Relaxed surfaces of LaMn2Ge2H (I4mm)

Miller indices refer to the conventional cell with roughly a = 4.2 Å, c = 11.1 Å. A slab's termination, or an adsorbate's site, needn't be the most stable one. Unless it was free, the lattice is the bulk crystal's, which may come from another functional.

A (112) slab (20 Ge, 10 H, 10 La and 20 Mn atoms), relaxed in r2SCAN with the first 24 atoms held:
60
Lattice="5.9342 0 0 0 12.9153 0 0 0 27.8306" pbc="T T F"
Mn 1.484 1.832 11.532
Mn 4.451 1.832 11.532
La 2.967 5.051 11.527
Mn 1.484 8.29 11.532
Mn 4.451 8.29 11.532
La 2.967 11.508 11.527
Ge 0 6.167 12.105
Ge 0 12.624 12.105
H 0 1.616 13.091
H 0 8.073 13.091
Ge 2.967 2.491 13.543
Ge 2.967 8.948 13.543
Mn 1.484 0.469 14.168
Mn 4.451 0.469 14.168
La 0 3.687 14.162
Mn 1.484 6.926 14.168
Mn 4.451 6.926 14.168
La 0 10.145 14.162
Ge 2.967 4.803 14.74
Ge 2.967 11.261 14.74
H 2.967 0.252 15.726
H 2.967 6.71 15.726
Ge 0 1.127 16.179
Ge 0 7.585 16.179
H 0 2.403 8.154
Ge 2.967 5.148 8.225
H 0 8.861 8.154
Ge 2.967 11.606 8.225
La 0 6.408 8.87
La 0 12.866 8.87
Mn 1.529 3.137 8.958
Mn 4.405 3.137 8.958
Mn 1.529 9.595 8.958
Mn 4.405 9.595 8.958
Ge 2.967 0.976 9.338
Ge 2.967 7.433 9.338
H 2.967 2.882 10.694
H 2.967 9.34 10.694
Ge 0 3.881 10.916
Ge 0 10.339 10.916
La 2.967 2.322 16.773
Mn 1.535 5.599 16.776
Mn 4.399 5.599 16.776
La 2.967 8.779 16.773
Mn 1.535 12.056 16.776
Mn 4.399 12.056 16.776
Ge 0 3.566 17.351
Ge 0 10.024 17.351
Ge 2.967 6.236 18.906
Ge 2.967 12.693 18.906
La 0 0.91 19.404
Mn 1.495 4.15 19.376
Mn 4.439 4.15 19.376
La 0 7.368 19.404
Mn 1.495 10.608 19.376
Mn 4.439 10.608 19.376
Ge 2.967 2.13 20.012
Ge 2.967 8.588 20.012
H 0 4.893 20.206
H 0 11.351 20.206

A (112) slab (20 Ge, 10 H, 10 La and 20 Mn atoms), relaxed in r2SCAN with the first 24 atoms held:
60
Lattice="5.9342 0 0 0 12.9153 0 0 0 28.8168" pbc="T T F"
Ge 0 3.44 12.105
Ge 0 9.898 12.105
H 0 5.347 13.091
H 0 11.804 13.091
Ge 2.967 6.222 13.543
Ge 2.967 12.679 13.543
La 0 0.961 14.162
Mn 1.484 4.2 14.168
Mn 4.451 4.2 14.168
La 0 7.418 14.162
Mn 1.484 10.657 14.168
Mn 4.451 10.657 14.168
Ge 2.967 2.077 14.74
Ge 2.967 8.535 14.74
H 2.967 3.983 15.726
H 2.967 10.441 15.726
Ge 0 4.858 16.179
Ge 0 11.316 16.179
Mn 1.484 2.836 16.803
Mn 4.451 2.836 16.803
La 2.967 6.055 16.798
Mn 1.484 9.294 16.803
Mn 4.451 9.294 16.803
La 2.967 12.513 16.798
H 0.002 12.607 8.15
Ge 2.967 2.435 8.234
Ge 2.968 8.928 8.187
La 0 3.603 8.931
La 0.001 10.139 8.875
Mn 1.532 0.418 8.959
Mn 4.405 0.418 8.956
Mn 1.61 6.943 9.037
Mn 4.325 6.943 9.038
Ge 2.968 11.176 9.33
Ge 2.967 4.706 9.357
H 2.968 6.846 10.384
H 2.96 0.176 10.668
Ge 5.933 1.143 10.925
Ge 0 7.585 10.878
Mn 1.489 5.535 11.526
Mn 4.446 5.536 11.526
Mn 1.51 12.02 11.506
Mn 4.423 12.02 11.506
La 2.967 2.306 11.563
La 2.967 8.822 11.564
Ge 0 7.234 17.35
Ge 0 0.811 17.456
Ge 2.967 3.546 18.833
Ge 2.967 9.842 18.851
La 0 4.655 19.418
Mn 1.488 7.828 19.376
Mn 4.447 7.828 19.376
La 0 11.074 19.437
Mn 1.535 1.456 19.459
Mn 4.399 1.456 19.459
Ge 2.967 5.819 20.041
Ge 2.967 12.294 20.11
H 0 2.19 20.233
H 0 8.574 20.205
H 2.967 1.269 20.583

A (114) slab (24 Ge, 12 H, 12 La and 24 Mn atoms), relaxed in r2SCAN with the first 24 atoms held:
72
Lattice="5.9342 0 0 0 16.5061 0 0 0 27.0438" pbc="T T F"
La 2.967 3.952 11.944
La 0 12.205 11.944
H 0 0.197 12.329
H 2.967 8.45 12.329
Ge 0 4.825 12.848
Ge 2.967 13.078 12.848
Ge 2.967 0.882 13.038
Mn 1.484 7.02 12.983
Mn 4.451 7.02 12.983
Ge 0 9.135 13.038
Mn 1.484 15.273 12.983
Mn 4.451 15.273 12.983
La 0 1.818 14.006
La 2.967 10.071 14.006
H 0 6.317 14.391
H 2.967 14.57 14.391
Ge 2.967 2.692 14.91
Ge 0 10.945 14.91
Mn 1.484 4.886 15.046
Mn 4.451 4.886 15.046
Mn 1.484 13.139 15.046
Mn 4.451 13.139 15.046
Ge 2.967 7.002 15.1
Ge 0 15.255 15.1
H 0 2.576 7.931
H 2.967 10.829 7.931
La 0 0.074 8.054
La 2.967 8.327 8.054
Ge 2.967 0.686 8.678
Ge 2.967 5.219 8.681
Ge 0 8.94 8.678
Ge 0 13.473 8.681
Mn 1.578 2.964 8.933
Mn 4.356 2.964 8.933
Mn 1.389 11.218 8.933
Mn 4.545 11.218 8.933
La 0 6.025 9.875
La 2.967 14.278 9.875
H 2.967 2.66 10.125
H 0 10.913 10.125
Ge 2.967 6.835 10.741
Ge 0 15.088 10.741
Mn 1.463 0.818 10.943
Mn 4.471 0.818 10.943
Mn 1.504 9.071 10.943
Mn 4.43 9.071 10.943
Ge 0 2.995 10.987
Ge 2.967 11.248 10.987
La 0 7.917 16.087
La 2.967 16.17 16.087
H 2.967 3.815 16.833
H 0 12.068 16.833
Ge 0 0.64 16.97
Ge 2.967 8.893 16.97
Mn 1.538 2.708 17.119
Mn 4.396 2.708 17.119
Mn 1.429 10.961 17.119
Mn 4.505 10.961 17.119
Ge 0 4.754 17.212
Ge 2.967 13.007 17.212
La 2.967 5.606 18.344
La 0 13.859 18.344
Ge 0 6.508 18.99
Ge 2.967 14.761 18.99
Mn 1.45 0.321 19.089
Mn 4.484 0.321 19.089
Mn 1.517 8.574 19.089
Mn 4.418 8.574 19.089
Ge 2.967 2.292 19.173
Ge 0 10.545 19.173
H 2.967 7.73 19.813
H 0 15.983 19.813

A (103) slab (32 Ge, 16 H, 16 La and 32 Mn atoms), relaxed in r2SCAN with the first 32 atoms held:
96
Lattice="8.3923 0 0 0 17.0311 0 0 0 26.9452" pbc="T T F"
Mn 2.098 1.906 12.059
Mn 6.294 1.906 12.059
Mn 0 10.422 12.059
Mn 4.196 10.422 12.059
Ge 0 7.778 12.273
Ge 4.196 7.778 12.273
Ge 2.098 16.294 12.273
Ge 6.294 16.294 12.273
La 2.098 5.381 12.757
La 6.294 5.381 12.757
La 0 13.896 12.757
La 4.196 13.896 12.757
Ge 0 2.923 13.175
Ge 4.196 2.923 13.175
Ge 2.098 11.438 13.175
Ge 6.294 11.438 13.175
Mn 0 0.355 13.473
Mn 4.196 0.355 13.473
Mn 2.098 8.871 13.473
Mn 6.294 8.871 13.473
H 2.098 0.708 13.86
H 6.294 0.708 13.86
H 0 9.224 13.86
H 4.196 9.224 13.86
Mn 0 7.32 14.886
Mn 4.196 7.32 14.886
Mn 2.098 15.836 14.886
Mn 6.294 15.836 14.886
Ge 0 4.677 15.1
Ge 4.196 4.677 15.1
Ge 2.098 13.192 15.1
Ge 6.294 13.192 15.1
H 2.839 4.764 7.698
H 5.561 4.779 7.714
H 4.921 13.293 7.711
H 7.65 13.279 7.702
Mn 4.2 3.652 8.145
Mn 6.285 12.171 8.15
Mn 2.119 4.891 9.309
Mn 6.272 4.887 9.323
Mn 4.211 13.403 9.323
Mn 8.366 13.402 9.315
Ge 2.197 2.301 9.488
Ge 6.193 2.3 9.483
Ge 4.295 10.815 9.482
Ge 8.286 10.818 9.49
La 0.002 0.035 10.021
La 4.19 0 10.005
La 6.297 8.514 10.006
La 2.092 8.556 10.021
Ge 0.007 6.081 10.166
Ge 4.19 6.103 10.239
Ge 2.085 14.599 10.165
Ge 6.296 14.617 10.238
Mn 8.391 3.435 10.552
Mn 2.098 11.953 10.552
Mn 4.195 3.51 10.807
Mn 6.292 12.027 10.809
H 2.659 3.936 11.081
H 5.729 3.955 11.07
H 4.752 12.451 11.074
H 7.825 12.461 11.078
La 2.094 2.232 15.523
La 0.004 10.747 15.523
La 6.298 2.238 15.639
La 4.192 10.753 15.639
Ge 6.302 8.319 16.024
Ge 4.188 16.835 16.024
Ge 2.088 8.243 16.064
Ge 0.01 16.759 16.064
Mn 2.097 5.676 16.214
Mn 6.296 5.741 16.184
Mn 0.001 14.192 16.213
Mn 4.194 14.256 16.184
Mn 4.299 4.066 17.677
Mn 8.287 4.067 17.666
H 1 5.542 17.697
H 3.188 5.535 17.707
Mn 2.204 12.583 17.666
Mn 6.191 12.581 17.677
H 7.302 14.05 17.706
H 1.098 14.059 17.697
Ge 8.338 1.467 18.049
Ge 2.153 9.983 18.049
Ge 4.228 1.485 18.056
Ge 6.263 10 18.056
La 4.239 7.596 18.33
La 8.334 7.59 18.335
La 2.156 16.106 18.335
La 6.251 16.111 18.33
Mn 2.081 2.597 18.723
Ge 6.294 5.266 18.683
Mn 0.017 11.112 18.723
Ge 4.197 13.781 18.683
Ge 2.087 5.137 19.077
Ge 0.011 13.652 19.076

A (116) slab (28 Ge, 14 H, 14 La and 28 Mn atoms), relaxed in r2SCAN with the first 32 atoms held:
84
Lattice="5.9342 0 0 0 21.1784 0 0 0 26.3083" pbc="T T F"
H 2.967 7.417 11.231
H 2.967 18.007 11.231
La 0 0.586 11.585
Mn 1.484 5.887 11.595
Mn 4.451 5.887 11.595
La 0 11.175 11.585
Mn 1.484 16.476 11.595
Mn 4.451 16.476 11.595
Ge 0 7.951 12.06
Ge 0 18.54 12.06
Ge 2.967 1.267 12.641
Ge 2.967 11.856 12.641
H 0 4.923 12.839
H 0 15.513 12.839
Mn 1.484 3.393 13.202
Mn 4.451 3.393 13.202
La 2.967 8.681 13.192
Mn 1.484 13.982 13.202
Mn 4.451 13.982 13.202
La 2.967 19.27 13.192
Ge 2.967 5.457 13.667
Ge 2.967 16.046 13.667
Ge 0 9.362 14.249
Ge 0 19.951 14.249
H 2.967 2.429 14.446
H 2.967 13.018 14.446
Mn 1.484 0.898 14.809
Mn 4.451 0.898 14.809
La 0 6.187 14.799
Mn 1.484 11.488 14.809
Mn 4.451 11.488 14.809
La 0 16.776 14.799
H 2.967 1.324 7.789
H 2.967 11.913 7.789
Ge 0 8.926 8.062
Ge 0 19.515 8.062
Mn 1.493 0.432 8.395
Mn 4.441 0.432 8.395
Mn 1.493 11.021 8.395
Mn 4.441 11.021 8.395
La 0 5.673 8.558
La 0 16.262 8.558
Ge 0 2.521 8.743
Ge 0 13.111 8.743
Ge 2.967 6.117 9.332
Ge 2.967 16.706 9.332
H 0 9.302 9.77
H 0 19.891 9.77
La 2.967 3.035 9.915
La 2.967 13.624 9.915
Mn 1.61 8.283 10.031
Mn 4.324 8.283 10.031
Mn 1.61 18.872 10.031
Mn 4.324 18.872 10.031
Ge 2.967 10.435 10.478
Ge 2.967 21.024 10.478
Ge 0 3.734 11.004
Ge 0 14.323 11.004
Ge 0 2.933 15.34
Ge 0 13.522 15.34
Ge 2.967 6.937 15.851
Ge 2.967 17.527 15.851
H 0 10.086 16.273
H 0 20.676 16.273
La 2.967 3.669 16.438
Mn 1.477 8.979 16.437
Mn 4.457 8.979 16.437
La 2.967 14.258 16.438
Mn 1.477 19.569 16.437
Mn 4.457 19.569 16.437
Ge 2.967 0.433 16.923
Ge 2.967 11.022 16.923
Ge 0 4.147 17.578
Ge 0 14.736 17.578
La 0 0.982 17.917
Mn 1.494 6.282 17.913
Mn 4.44 6.282 17.913
La 0 11.571 17.917
Mn 1.494 16.871 17.913
Mn 4.44 16.871 17.913
Ge 0 8.229 18.371
Ge 0 18.818 18.371
H 2.967 5.361 18.473
H 2.967 15.95 18.473
